Relaxed point defects in SiB3 (Imma)

Each is one defect in a periodic cell, named by the atoms that it adds and removes. Nearby atoms may have rearranged, and its site needn't be the most stable one. Unless it was free, the lattice is the bulk crystal's, which may come from another functional.

One interstitial Co atom (B96CoSi32, charge +3, atomic moments summing to 3.3 μB), loosely relaxed in r2SCAN:
129
Lattice="8.3643 0 6.2055 -8.3643 0 6.2055 0 -12.5546 0" pbc="T T T"
Si 0.017 -10.608 0.014
Si 0.008 -8.226 0.014
B 0.002 -11.619 1.709
B 0.003 -7.215 1.708
B 0.002 -5.408 1.681
B -0.002 -0.871 1.681
B -1.457 -12.535 2.143
B 1.465 -12.534 2.137
B -1.455 -6.297 2.142
B 1.466 -6.303 2.139
Si 1.9 -3.14 2.708
Si -1.946 -3.14 2.774
B -0.926 -11.14 3.116
B 0.931 -11.141 3.114
B -0.927 -7.697 3.113
B 0.929 -7.694 3.115
B -0.93 -4.869 3.084
B 0.925 -4.867 3.086
Si -4.177 -4.339 3.13
Si -4.187 -1.94 3.13
B -0.933 -1.41 3.085
B 0.922 -1.412 3.084
Si -1.93 -9.416 3.492
Si 1.93 -9.418 3.495
B -1.464 -6.263 4.061
B 1.462 -6.255 4.055
B -1.464 -0.015 4.064
B 1.462 -0.028 4.055
B 0.004 -11.684 4.523
B 0.001 -7.152 4.523
B -0.007 -5.347 4.488
B -0.007 -0.933 4.488
B -4.181 -11.685 4.779
B 4.182 -11.672 4.77
B 4.181 -7.162 4.77
B -4.184 -7.149 4.779
B -4.183 -5.346 4.819
B 4.181 -5.342 4.825
B -4.181 -0.933 4.819
B 4.182 -0.937 4.825
B -5.647 -6.262 5.236
B -2.718 -6.264 5.234
B 2.712 -6.257 5.245
B 5.651 -6.259 5.245
Co 4.182 -3.139 5.214
B -5.646 -0.015 5.234
B -2.718 -0.017 5.236
B 2.713 -0.02 5.245
B 5.652 -0.022 5.245
Si -6.114 -9.416 5.793
Si -2.251 -9.419 5.793
Si 2.247 -9.416 5.795
Si 6.117 -9.418 5.795
B -5.112 -11.136 6.179
B -3.253 -11.134 6.181
B 3.252 -11.144 6.181
B 5.113 -11.143 6.183
Si -0.008 -10.608 6.219
Si -0.017 -8.226 6.22
B -5.112 -7.7 6.181
B -3.253 -7.698 6.179
B 3.251 -7.691 6.183
B 5.112 -7.69 6.181
B -5.113 -4.876 6.221
B -3.252 -4.874 6.219
B 3.246 -4.876 6.243
B 5.118 -4.874 6.241
Si -8.301 -4.346 6.182
Si -0.05 -4.346 6.182
Si -8.315 -1.933 6.182
Si -0.064 -1.933 6.182
B -5.113 -1.405 6.219
B -3.252 -1.403 6.221
B 3.245 -1.405 6.241
B 5.117 -1.403 6.243
Si -6.093 -3.139 6.599
Si -2.272 -3.141 6.599
Si 2.156 -3.14 6.656
Si 6.207 -3.138 6.657
B -5.651 -12.523 7.163
B -2.716 -12.525 7.165
B 2.711 -12.519 7.178
B 5.651 -12.521 7.179
B -5.649 -6.309 7.165
B -2.714 -6.311 7.163
B 2.712 -6.313 7.179
B 5.653 -6.315 7.178
B -4.184 -11.604 7.585
B 4.182 -11.622 7.593
B -4.181 -7.23 7.585
B 4.182 -7.212 7.593
B -4.181 -5.447 7.605
B 4.183 -5.42 7.65
B 4.181 -0.859 7.65
B -4.184 -0.832 7.605
B -0.004 -11.619 7.914
B -0.003 -7.215 7.914
B 0.001 -5.408 7.886
B -0.003 -0.871 7.887
B -1.467 -12.531 8.344
B 1.455 -12.537 8.348
B -1.465 -6.3 8.342
B 1.457 -6.299 8.348
Si -1.901 -3.139 8.913
Si 1.945 -3.139 8.981
B -0.93 -11.14 9.321
B 0.926 -11.137 9.319
Si -4.177 -10.6 9.279
Si 4.188 -10.606 9.289
Si -4.188 -8.234 9.279
Si 4.176 -8.228 9.289
B -0.932 -7.693 9.319
B 0.925 -7.694 9.321
B -0.922 -4.868 9.289
B 0.933 -4.869 9.29
Si -4.169 -4.332 9.258
Si -4.196 -1.947 9.258
B -0.925 -1.412 9.292
B 0.93 -1.41 9.289
Si -1.931 -9.416 9.701
Si 1.929 -9.418 9.697
B -1.462 -6.252 10.261
B 1.463 -6.265 10.269
B -1.462 -0.025 10.26
B 1.464 -0.016 10.267
B -0.002 -11.682 10.728
B -0.005 -7.15 10.729
B 0.006 -5.346 10.693
B 0.006 -0.932 10.693

One interstitial Co atom (B96CoSi32, charge +1, atomic moments summing to 1.9 μB), loosely relaxed in r2SCAN:
129
Lattice="8.3643 0 6.2055 -8.3643 0 6.2055 0 -12.5546 0" pbc="T T T"
Si 0.012 -10.611 0.014
Si 0.001 -8.222 0.014
B 0.001 -11.618 1.712
B 0.004 -7.215 1.711
B 0.008 -5.411 1.68
B 0.004 -0.868 1.68
B -1.458 -12.533 2.142
B 1.464 -12.532 2.136
B -1.457 -6.299 2.139
B 1.466 -6.303 2.138
Si -1.937 -3.139 2.727
Si 1.921 -3.141 2.67
B -0.926 -11.141 3.118
B 0.931 -11.14 3.116
B -0.926 -7.694 3.116
B 0.93 -7.693 3.118
B -0.925 -4.868 3.082
B 0.932 -4.866 3.083
Si -4.177 -4.335 3.119
Si -4.188 -1.944 3.119
B -0.926 -1.413 3.085
B 0.932 -1.413 3.081
Si -1.93 -9.416 3.5
Si 1.933 -9.418 3.503
B -1.462 -6.259 4.063
B 1.463 -6.257 4.062
B -1.46 -0.02 4.066
B 1.465 -0.024 4.06
B 0.004 -11.685 4.521
B 0.001 -7.15 4.521
B -0.001 -5.345 4.487
B 0.002 -0.935 4.487
B -4.18 -11.687 4.781
B 4.183 -11.679 4.776
B 4.179 -7.155 4.776
B -4.184 -7.147 4.781
B -4.183 -5.344 4.817
B 4.179 -5.346 4.823
B -4.181 -0.936 4.817
B 4.183 -0.933 4.824
B -5.647 -6.257 5.238
B -2.719 -6.258 5.237
B 2.718 -6.263 5.235
B 5.644 -6.263 5.229
B -5.646 -0.02 5.236
B -2.718 -0.022 5.24
B 2.72 -0.015 5.232
B 5.647 -0.017 5.232
Co 4.179 -3.139 5.364
Si -6.114 -9.416 5.796
Si -2.25 -9.418 5.797
Si 2.246 -9.416 5.804
Si 6.116 -9.417 5.799
B -5.111 -11.14 6.181
B -3.253 -11.14 6.184
B 3.251 -11.146 6.183
B 5.114 -11.145 6.184
Si -0.002 -10.612 6.219
Si -0.012 -8.223 6.22
B -5.112 -7.695 6.183
B -3.254 -7.693 6.182
B 3.251 -7.689 6.185
B 5.113 -7.687 6.181
B -5.11 -4.867 6.222
B -3.255 -4.866 6.222
B 3.216 -4.875 6.23
B 5.152 -4.874 6.227
Si -8.334 -4.337 6.185
Si -0.019 -4.345 6.185
Si -0.029 -1.936 6.185
B -5.111 -1.413 6.22
B -3.256 -1.413 6.224
B 3.217 -1.405 6.227
B 5.153 -1.405 6.23
Si -6.124 -3.139 6.57
Si -2.249 -3.14 6.599
Si 2.125 -3.139 6.623
Si 6.24 -3.14 6.63
B -5.648 -12.528 7.164
B -2.719 -12.53 7.168
B 2.714 -12.531 7.179
B 5.648 -12.532 7.181
B -5.646 -6.304 7.167
B -2.718 -6.305 7.166
B 2.716 -6.302 7.181
B 5.649 -6.302 7.179
B -4.184 -11.613 7.589
B 4.181 -11.623 7.593
B -4.182 -7.221 7.589
B 4.183 -7.21 7.592
B -4.182 -5.429 7.618
B 4.184 -5.41 7.63
B -4.186 -0.85 7.618
B 4.181 -0.869 7.631
B -0.004 -11.62 7.917
B -0.002 -7.214 7.917
B -0.005 -5.411 7.887
B -0.009 -0.869 7.887
B -1.467 -12.532 8.345
B 1.457 -12.536 8.346
B -1.465 -6.301 8.342
B 1.458 -6.3 8.348
Si -1.924 -3.139 8.885
Si 1.938 -3.14 8.938
B -0.93 -11.141 9.324
B 0.926 -11.14 9.321
Si -4.177 -10.607 9.284
Si 4.187 -10.612 9.289
Si -4.189 -8.227 9.284
Si 4.178 -8.222 9.289
B -0.931 -7.693 9.321
B 0.925 -7.692 9.323
B -0.932 -4.865 9.288
B 0.925 -4.866 9.29
Si -4.178 -4.312 9.293
Si -4.192 -1.967 9.293
B -0.933 -1.415 9.291
B 0.924 -1.412 9.288
Si -1.934 -9.416 9.703
Si 1.93 -9.418 9.704
B -1.464 -6.256 10.265
B 1.46 -6.259 10.271
B -1.463 -0.022 10.267
B 1.462 -0.02 10.269
B -0.001 -11.684 10.727
B -0.004 -7.149 10.727
B -0.002 -5.343 10.693
B 0 -0.935 10.693
Si 0.02 -1.941 12.391

One interstitial Co atom (B96CoSi32, charge -1), relaxed in r2SCAN:
129
Lattice="8.3643 0 6.2055 -8.3643 0 6.2055 0 -12.5546 0" pbc="T T T"
Si 0.007 -10.608 0.013
Si -0.007 -8.225 0.013
B 0.002 -11.615 1.713
B 0.004 -7.219 1.713
B 0.008 -5.416 1.68
B 0.005 -0.863 1.68
B -1.459 -12.529 2.141
B 1.464 -12.529 2.136
B -1.458 -6.303 2.139
B 1.465 -6.305 2.138
Si -1.93 -3.138 2.688
Si 1.931 -3.141 2.671
B -0.929 -11.14 3.119
B 0.93 -11.137 3.116
B -0.93 -7.693 3.117
B 0.929 -7.697 3.118
B -0.923 -4.867 3.081
B 0.934 -4.867 3.081
Si -4.177 -4.331 3.106
Si 4.189 -4.317 3.129
Si 4.175 -1.964 3.128
B -0.924 -1.412 3.084
B 0.933 -1.412 3.079
Si -1.934 -9.416 3.501
Si 1.934 -9.417 3.502
B -1.461 -6.257 4.065
B 1.465 -6.266 4.062
B -1.459 -0.02 4.067
B 1.467 -0.014 4.06
B 0.003 -11.684 4.519
B -0.001 -7.15 4.52
B 0.003 -5.346 4.49
B 0.005 -0.933 4.49
B -4.18 -11.689 4.785
B 4.182 -11.664 4.782
B 4.18 -7.17 4.783
B -4.185 -7.145 4.785
B 4.182 -5.362 4.813
B -4.183 -5.34 4.813
B -4.181 -0.94 4.813
B 4.181 -0.916 4.813
B -5.646 -6.253 5.241
B -2.72 -6.255 5.24
B 2.717 -6.276 5.238
B 5.645 -6.279 5.235
B -5.645 -0.024 5.24
B -2.718 -0.026 5.241
B 2.718 0 5.235
B 5.646 -0.002 5.238
Co 4.181 -3.14 5.476
Si -6.112 -9.417 5.805
Si -2.253 -9.417 5.806
Si 2.25 -9.416 5.803
Si 6.114 -9.418 5.804
B -5.11 -11.144 6.185
B -3.252 -11.144 6.188
B 3.251 -11.136 6.188
B 5.115 -11.137 6.189
Si 0.006 -10.609 6.219
Si -0.008 -8.225 6.219
B -5.113 -7.689 6.188
B -3.255 -7.69 6.186
B 3.248 -7.696 6.19
B 5.112 -7.697 6.188
B -5.108 -4.856 6.222
B -3.255 -4.858 6.22
B 3.257 -4.889 6.221
B 5.112 -4.89 6.219
Si 0.058 -4.346 6.19
Si 8.321 -4.346 6.19
Si 0.044 -1.934 6.189
Si 8.307 -1.933 6.19
B -5.11 -1.422 6.22
B -3.257 -1.423 6.222
B 3.251 -1.39 6.219
B 5.106 -1.391 6.22
Si -6.14 -3.139 6.572
Si -2.224 -3.14 6.57
Si 2.174 -3.139 6.569
Si 6.192 -3.143 6.565
B -5.645 -12.536 7.165
B -2.721 -12.538 7.168
B 2.709 -12.527 7.17
B 5.653 -12.53 7.172
B -5.644 -6.295 7.168
B -2.72 -6.298 7.165
B 2.711 -6.304 7.173
B 5.655 -6.307 7.17
B -4.183 -11.625 7.593
B 4.181 -11.616 7.598
B -4.182 -7.209 7.593
B 4.183 -7.218 7.598
B -4.181 -5.407 7.624
B 4.185 -5.433 7.629
B -4.184 -0.872 7.624
B 4.179 -0.845 7.628
B -0.004 -11.616 7.919
B -0.003 -7.219 7.918
B -0.006 -5.416 7.886
B -0.009 -0.863 7.886
B -1.466 -12.529 8.344
B 1.457 -12.531 8.345
B -1.465 -6.304 8.342
B 1.458 -6.305 8.346
Si -1.931 -3.138 8.877
Si 1.928 -3.141 8.885
B -0.93 -11.137 9.324
B 0.929 -11.141 9.323
Si -4.175 -10.607 9.286
Si 4.186 -10.61 9.295
Si -4.19 -8.226 9.286
Si 4.178 -8.224 9.295
B -0.931 -7.696 9.321
B 0.928 -7.694 9.325
B -0.934 -4.867 9.285
B 0.923 -4.866 9.289
Si 4.174 -1.949 9.311
B -0.934 -1.413 9.287
B 0.922 -1.413 9.287
Si -1.935 -9.417 9.707
Si 1.934 -9.418 9.707
B -1.468 -6.265 10.265
B 1.459 -6.259 10.273
B -1.466 -0.014 10.268
B 1.46 -0.022 10.271
B 0 -11.684 10.726
B -0.004 -7.15 10.725
B -0.006 -5.346 10.695
B -0.004 -0.933 10.695

One interstitial Co atom (B96CoSi32, atomic moments summing to 1 μB), loosely relaxed in r2SCAN:
129
Lattice="8.3643 0 6.2055 -8.3643 0 6.2055 0 -12.5546 0" pbc="T T T"
Si 0.011 -10.61 0.014
Si 0.001 -8.224 0.013
B 0.001 -11.616 1.712
B 0.003 -7.218 1.712
B 0.006 -5.414 1.679
B 0.002 -0.866 1.679
B -1.459 -12.529 2.143
B 1.463 -12.531 2.135
B -1.457 -6.303 2.141
B 1.465 -6.305 2.137
Si -1.93 -3.139 2.694
Si 1.921 -3.141 2.673
B -0.926 -11.14 3.12
B 0.931 -11.14 3.115
B -0.927 -7.695 3.118
B 0.929 -7.695 3.118
B -0.925 -4.867 3.08
B 0.932 -4.866 3.081
Si -4.177 -4.337 3.114
Si 4.175 -1.96 3.105
Si -4.188 -1.942 3.114
B -0.927 -1.413 3.083
B 0.931 -1.413 3.079
Si -1.93 -9.416 3.504
Si 1.93 -9.418 3.499
B -1.461 -6.259 4.065
B 1.464 -6.261 4.061
B -1.46 -0.02 4.068
B 1.465 -0.021 4.058
B 0.005 -11.685 4.52
B 0.001 -7.15 4.521
B 0.001 -5.345 4.487
B 0.003 -0.935 4.487
B -4.181 -11.686 4.783
B 4.184 -11.667 4.779
B 4.18 -7.167 4.779
B -4.184 -7.148 4.784
B 4.181 -5.364 4.828
B -4.183 -5.344 4.815
B -4.182 -0.935 4.815
B 4.183 -0.916 4.828
B -5.646 -6.257 5.241
B -2.72 -6.259 5.238
B 2.717 -6.276 5.235
B 5.644 -6.277 5.232
B -5.645 -0.02 5.238
B -2.719 -0.023 5.24
B 2.72 -0.002 5.232
B 5.647 -0.003 5.235
Co 4.181 -3.14 5.393
Si -6.113 -9.416 5.801
Si -2.253 -9.418 5.799
Si 2.243 -9.417 5.8
Si 6.121 -9.417 5.799
B -5.111 -11.14 6.184
B -3.253 -11.141 6.186
B 3.249 -11.136 6.185
B 5.116 -11.135 6.187
Si -0.001 -10.611 6.219
Si -0.012 -8.224 6.219
B -5.112 -7.693 6.187
B -3.254 -7.694 6.184
B 3.247 -7.698 6.186
B 5.115 -7.697 6.185
B -5.106 -4.863 6.224
B -3.255 -4.864 6.221
B 3.241 -4.89 6.231
B 5.122 -4.891 6.231
Si 0.02 -4.345 6.185
Si 0.007 -1.935 6.187
B -5.111 -1.415 6.22
B -3.259 -1.416 6.223
B 3.241 -1.388 6.231
B 5.123 -1.389 6.231
Si -6.125 -3.14 6.579
Si -2.24 -3.139 6.577
Si 2.181 -3.138 6.588
Si 6.183 -3.14 6.586
B -5.648 -12.531 7.165
B -2.721 -12.533 7.168
B 2.713 -12.519 7.182
B 5.65 -12.521 7.183
B -5.644 -6.301 7.168
B -2.717 -6.303 7.165
B 2.714 -6.313 7.182
B 5.65 -6.314 7.182
B -4.184 -11.617 7.591
B 4.181 -11.608 7.597
B -4.181 -7.217 7.591
B 4.182 -7.225 7.596
B -4.179 -5.423 7.623
B 4.183 -5.435 7.634
B -4.186 -0.856 7.622
B 4.181 -0.845 7.634
B -0.004 -11.616 7.918
B -0.001 -7.218 7.918
B -0.003 -5.414 7.885
B -0.007 -0.865 7.885
B -1.466 -12.529 8.343
B 1.456 -12.531 8.347
B -1.463 -6.303 8.34
B 1.458 -6.305 8.349
Si -1.922 -3.138 8.88
Si 1.929 -3.141 8.902
B -0.93 -11.14 9.324
B 0.927 -11.139 9.323
Si -4.176 -10.607 9.284
Si 4.186 -10.605 9.294
Si -4.189 -8.227 9.285
Si 4.177 -8.228 9.294
B -0.931 -7.694 9.321
B 0.925 -7.694 9.326
B -0.931 -4.866 9.285
B 0.927 -4.866 9.289
Si -4.176 -4.318 9.31
B -0.933 -1.413 9.287
B 0.925 -1.412 9.286
Si -1.93 -9.416 9.706
Si 1.929 -9.418 9.708
B -1.466 -6.258 10.264
B 1.459 -6.26 10.273
B -1.464 -0.019 10.267
B 1.46 -0.021 10.271
B -0.002 -11.684 10.726
B -0.005 -7.149 10.726
B -0.004 -5.344 10.693
B -0.002 -0.934 10.693
Si -0.008 -4.343 12.392
Si -0.021 -1.935 12.391

One interstitial Co atom (B96CoSi32, charge +2, atomic moments summing to 2.6 μB), loosely relaxed in r2SCAN:
129
Lattice="8.3643 0 6.2055 -8.3643 0 6.2055 0 -12.5546 0" pbc="T T T"
Si 0.013 -10.607 0.015
Si 0.003 -8.226 0.015
B 0.001 -11.617 1.711
B 0.003 -7.216 1.711
B 0.006 -5.411 1.683
B 0.002 -0.868 1.683
B -1.459 -12.532 2.142
B 1.464 -12.531 2.138
B -1.457 -6.3 2.14
B 1.465 -6.305 2.141
Si 1.9 -3.141 2.706
Si -1.942 -3.139 2.757
B -0.926 -11.139 3.117
B 0.929 -11.139 3.117
B -0.927 -7.696 3.115
B 0.928 -7.694 3.119
B -0.929 -4.87 3.084
B 0.926 -4.872 3.089
Si -4.178 -4.339 3.125
Si -4.188 -1.941 3.125
B -0.931 -1.41 3.086
B 0.925 -1.407 3.086
Si -1.93 -9.416 3.494
Si 1.93 -9.418 3.5
B -1.464 -6.263 4.063
B 1.46 -6.26 4.065
B -1.463 -0.015 4.065
B 1.461 -0.021 4.064
B 0.001 -11.681 4.523
B -0.003 -7.153 4.523
B -0.006 -5.348 4.49
B -0.004 -0.931 4.49
B -4.18 -11.685 4.78
B 4.184 -11.679 4.775
B 4.18 -7.155 4.775
B -4.184 -7.149 4.78
B 4.181 -5.351 4.829
B -4.183 -5.345 4.817
B -4.181 -0.934 4.817
B 4.183 -0.928 4.829
B -5.647 -6.261 5.237
B -2.719 -6.263 5.234
B 2.711 -6.26 5.241
B 5.651 -6.262 5.239
Co 4.181 -3.14 5.168
B -5.646 -0.016 5.234
B -2.718 -0.018 5.237
B 2.713 -0.018 5.239
B 5.652 -0.019 5.241
Si -6.116 -9.416 5.794
Si -2.249 -9.418 5.793
Si 2.247 -9.416 5.797
Si 6.116 -9.418 5.796
B -5.111 -11.135 6.178
B -3.253 -11.134 6.181
B 3.251 -11.144 6.181
B 5.114 -11.143 6.183
Si -0.004 -10.608 6.221
Si -0.013 -8.226 6.221
B -5.112 -7.7 6.181
B -3.254 -7.699 6.178
B 3.25 -7.691 6.183
B 5.113 -7.69 6.181
B -5.112 -4.873 6.222
B -3.251 -4.872 6.22
B 3.233 -4.873 6.243
B 5.13 -4.873 6.241
Si -8.327 -4.348 6.186
Si -0.028 -4.349 6.186
Si -8.338 -1.931 6.186
Si -0.038 -1.931 6.186
B -5.114 -1.407 6.219
B -3.252 -1.406 6.222
B 3.234 -1.406 6.241
B 5.13 -1.406 6.243
Si -6.103 -3.139 6.591
Si -2.262 -3.141 6.593
Si 2.152 -3.14 6.645
Si 6.212 -3.14 6.643
B -5.651 -12.521 7.164
B -2.716 -12.523 7.166
B 2.714 -12.522 7.182
B 5.648 -12.524 7.183
B -5.649 -6.311 7.166
B -2.714 -6.313 7.164
B 2.715 -6.31 7.183
B 5.65 -6.312 7.182
B -4.183 -11.602 7.585
B 4.181 -11.621 7.592
B -4.182 -7.232 7.585
B 4.182 -7.213 7.592
B -4.18 -5.449 7.603
B 4.183 -5.417 7.639
B 4.18 -0.862 7.639
B -4.185 -0.83 7.603
B -0.004 -11.618 7.917
B -0.002 -7.217 7.917
B -0.003 -5.411 7.888
B -0.007 -0.868 7.888
B -1.466 -12.529 8.346
B 1.457 -12.534 8.346
B -1.464 -6.303 8.344
B 1.458 -6.301 8.348
Si -1.9 -3.139 8.907
Si 1.94 -3.14 8.961
B -0.929 -11.14 9.325
B 0.926 -11.137 9.32
Si -4.177 -10.603 9.284
Si 4.187 -10.607 9.288
Si -4.188 -8.231 9.284
Si 4.176 -8.227 9.288
B -0.93 -7.695 9.322
B 0.925 -7.695 9.322
B -0.925 -4.872 9.292
B 0.93 -4.869 9.291
Si -4.168 -4.335 9.258
Si -4.195 -1.944 9.257
B -0.927 -1.408 9.294
B 0.928 -1.409 9.29
Si -1.93 -9.416 9.705
Si 1.929 -9.418 9.699
B -1.461 -6.258 10.269
B 1.462 -6.264 10.271
B -1.46 -0.02 10.271
B 1.464 -0.016 10.268
B 0.002 -11.681 10.729
B -0.002 -7.153 10.729
B 0.004 -5.348 10.696
B 0.006 -0.931 10.695
